Relaxed point defects in HfN4Si2 (P-3m1)

Each is one defect in a periodic cell, named by the atoms that it adds and removes. Nearby atoms may have rearranged, and its site needn't be the most stable one. Unless it was free, the lattice is the bulk crystal's, which may come from another functional.

One N vacancy (Hf12N47Si24), relaxed in r2SCAN:
83
Lattice="9.0932 5.25 0 -18.1865 0 0 3.0311 5.25 9.8144" pbc="T T T"
Hf -12.131 0.007 0.001
Hf -6.055 0.007 0.001
Hf -13.63 2.627 0.001
Hf -10.612 2.616 0.001
Hf -7.575 2.616 0.001
Hf -4.556 2.627 0.001
N -12.124 1.75 1.222
N -9.093 1.742 1.212
N -6.062 1.75 1.221
N -15.191 1.758 1.202
N -2.996 1.758 1.202
N -1.505 4.341 1.202
N 1.505 4.341 1.202
N -10.584 4.402 1.202
N -7.602 4.401 1.202
N -4.553 4.379 1.212
N 4.553 4.379 1.212
Si 0 1.75 2.835
Si -15.16 1.755 2.941
Si -3.026 1.755 2.941
Si -10.602 4.377 2.941
Si -7.584 4.377 2.941
Si -1.517 4.369 2.941
Si 1.517 4.368 2.941
Si -12.124 1.75 2.962
Si -9.093 1.744 2.95
Si -6.062 1.75 2.962
Si -4.552 4.378 2.95
Si 4.552 4.378 2.95
N -12.118 3.504 3.408
N -9.093 3.496 3.407
N -6.069 3.503 3.408
N -3.035 3.502 3.407
N 0 3.489 3.384
N 3.035 3.502 3.407
N -7.587 6.13 3.384
N -4.553 6.129 3.408
N -1.516 6.117 3.408
N 1.516 6.118 3.408
N 4.553 6.129 3.408
N 7.587 6.13 3.384
N -13.637 4.375 6.387
N -10.605 4.374 6.394
N -7.576 4.378 6.387
N -4.548 4.377 6.387
N -1.518 4.373 6.394
N 1.512 4.375 6.387
N -9.093 7 6.395
N -6.063 7.004 6.394
N -3.031 7 6.389
N -0.001 6.998 6.387
N 3.031 7 6.384
N 6.064 6.997 6.387
Si 1.515 6.124 6.843
Si 4.547 6.125 6.843
Si 0.003 8.749 6.833
Si 6.059 8.748 6.833
Si -6.063 8.753 6.833
Si 3.031 8.751 6.843
Si -10.604 6.124 6.855
Si -7.579 6.129 6.855
Si -4.547 6.128 6.855
Si -1.518 6.123 6.855
Si -3.028 8.748 6.855
Si 9.091 8.746 6.855
N -10.603 6.119 8.593
N -7.575 6.133 8.593
N -4.548 6.133 8.592
N -1.522 6.119 8.592
N 1.515 6.125 8.587
N 4.547 6.124 8.587
N -3.023 8.747 8.592
N 0.026 8.735 8.584
N 6.037 8.735 8.584
N 9.085 8.748 8.593
N -6.062 8.78 8.584
N 3.031 8.751 8.587
Hf -12.13 5.253 9.809
Hf 0.005 5.253 9.809
Hf 1.486 7.892 9.753
Hf 4.576 7.892 9.753
Hf -6.062 10.466 9.753
Hf 3.031 10.494 9.809
